Relaxed structures: R-3m CaCN2(01-12) on Fm-3m PrN(100)

2 cells of CaCN2(01-12) on 3 of PrN(100), with [2-1-10] along [011]; the film is strained by +2.6% and +0.3% in the plane and +0.1% along its normal. The learned potential PET-MAD placed the film on the substrate, for up to three pairs of terminations. DFT then relaxed up to 6 Å on each side of the interface, with the rest of the substrate held and the rest of the film rigid, and the same atoms of each slab alone.

The interface (14 C, 14 Ca, 55 N and 27 Pr atoms), relaxed in r2SCAN+rVV10:
110
Lattice="3.6786 0 0 0 11.0358 0 0 0 56" pbc="T T F"
Pr 0.002 0.002 7.253
Pr 0.002 3.68 7.253
Pr 0.002 7.359 7.253
N 1.835 1.831 7.362
N 1.835 5.51 7.362
N 1.835 9.188 7.362
N 3.676 0.002 9.728
N 3.676 3.681 9.728
N 3.676 7.36 9.728
Pr 1.841 1.839 9.819
Pr 1.841 5.518 9.819
Pr 1.841 9.196 9.819
Pr 0 0 12.452
N 1.839 1.839 12.452
Pr 0 3.679 12.452
N 1.839 5.518 12.452
Pr 0 7.357 12.452
N 1.839 9.197 12.452
N 0 0 15.053
Pr 1.839 1.839 15.053
N 0 3.679 15.053
Pr 1.839 5.518 15.053
N 0 7.357 15.053
Pr 1.839 9.197 15.053
Pr 0 0 17.654
N 1.839 1.839 17.654
Pr 0 3.679 17.654
N 1.839 5.518 17.654
Pr 0 7.357 17.654
N 1.839 9.197 17.654
N 0 0 20.255
Pr 1.839 1.839 20.255
N 0 3.679 20.255
Pr 1.839 5.518 20.255
N 0 7.357 20.255
Pr 1.839 9.197 20.255
Pr 0 0 22.856
N 1.839 1.839 22.856
Pr 0 3.679 22.856
N 1.839 5.518 22.856
Pr 0 7.357 22.856
N 1.839 9.197 22.856
Pr 1.839 1.839 25.412
N 0 3.693 25.472
Pr 1.839 5.526 25.493
Pr 1.839 9.188 25.509
N 0 11.013 25.483
N 0 7.363 25.567
N 1.838 1.825 27.805
Pr 0 0.078 27.973
Pr 0 3.616 27.961
N 1.838 5.446 28.027
Pr 0.001 7.338 28.116
N 1.838 9.248 28.082
N 3.678 2.747 30.63
N 3.678 8.128 30.716
Ca 1.839 9.637 30.681
C 0 1.532 30.767
N 3.678 0.3 30.894
Ca 1.839 4.277 30.949
C 3.678 6.956 31.054
N 3.678 5.761 31.332
N 1.839 9.626 33.199
N 1.838 4.105 33.371
Ca 3.678 0.16 33.58
C 1.839 2.929 33.72
Ca 3.678 5.705 33.723
C 1.839 8.486 33.657
N 1.839 1.748 34.068
N 1.838 7.34 34.108
N 3.678 5.417 36.04
N 3.678 10.934 36.04
Ca 1.838 1.543 36.557
C 0.001 4.305 36.56
Ca 1.838 7.061 36.557
C 0.001 9.823 36.56
N 0.002 3.192 37.078
N 0.002 8.71 37.078
N 1.838 1.181 38.964
N 1.838 6.699 38.964
C 1.84 0.069 39.483
Ca 3.678 2.825 39.481
C 1.84 5.587 39.483
Ca 3.678 8.343 39.481
N 1.841 4.474 40.001
N 1.841 9.992 40.001
N 3.678 2.463 41.888
N 3.678 7.981 41.888
C 0.001 1.351 42.407
Ca 1.838 4.108 42.404
C 0.001 6.869 42.407
Ca 1.838 9.626 42.404
N 0.002 0.239 42.925
N 0.002 5.757 42.925
N 1.836 3.837 44.869
N 1.836 9.355 44.869
C 1.836 2.681 45.284
C 1.836 8.199 45.284
Ca 3.676 5.441 45.35
Ca 3.676 10.959 45.35
N 1.837 1.527 45.699
N 1.837 7.045 45.699
N 3.676 5.335 47.875
N 3.676 10.853 47.875
Ca 1.836 1.434 48.106
Ca 1.836 6.952 48.106
C 3.675 4.133 48.185
C 3.675 9.651 48.185
N 3.673 2.946 48.459
N 3.673 8.464 48.459

The strained slab of R-3m CaCN2(01-12) alone (14 C, 14 Ca and 28 N atoms), relaxed in r2SCAN+rVV10:
56
Lattice="3.6786 0 0 0 11.0358 0 0 0 32" pbc="T T F"
N 3.675 2.637 7.098
N 3.677 8.155 7.098
C 3.676 1.444 7.355
Ca 1.836 4.141 7.415
C 3.676 6.962 7.355
Ca 1.838 9.659 7.416
N 3.677 0.236 7.637
N 3.675 5.754 7.637
N 1.836 4.085 9.814
N 1.837 9.603 9.815
Ca 3.676 0.17 10.149
Ca 3.675 5.688 10.149
C 1.836 2.925 10.219
C 1.837 8.443 10.22
N 1.837 1.763 10.62
N 1.836 7.281 10.62
N 3.676 5.377 12.558
N 3.676 10.895 12.558
Ca 1.837 1.504 13.075
C 3.678 4.265 13.078
Ca 1.837 7.022 13.075
C 3.678 9.783 13.078
N 0.001 3.153 13.595
N 0.001 8.671 13.595
N 1.837 1.141 15.482
N 1.837 6.659 15.482
C 1.839 0.029 16.001
Ca 3.676 2.786 15.998
C 1.839 5.547 16.001
Ca 3.676 8.304 15.998
N 1.84 4.435 16.519
N 1.84 9.953 16.519
N 3.676 2.424 18.405
N 3.676 7.941 18.405
C 3.678 1.312 18.925
Ca 1.837 4.068 18.922
C 3.678 6.83 18.925
Ca 1.837 9.586 18.922
N 0.001 0.199 19.442
N 0.001 5.717 19.442
N 1.835 3.797 21.387
N 1.835 9.315 21.387
C 1.834 2.641 21.802
C 1.834 8.159 21.802
Ca 3.674 5.402 21.868
Ca 3.674 10.919 21.868
N 1.835 1.487 22.216
N 1.835 7.005 22.216
N 3.674 5.295 24.393
N 3.674 10.813 24.393
Ca 1.834 1.395 24.624
Ca 1.834 6.913 24.624
C 3.673 4.093 24.703
C 3.673 9.611 24.703
N 3.672 2.907 24.976
N 3.672 8.425 24.976
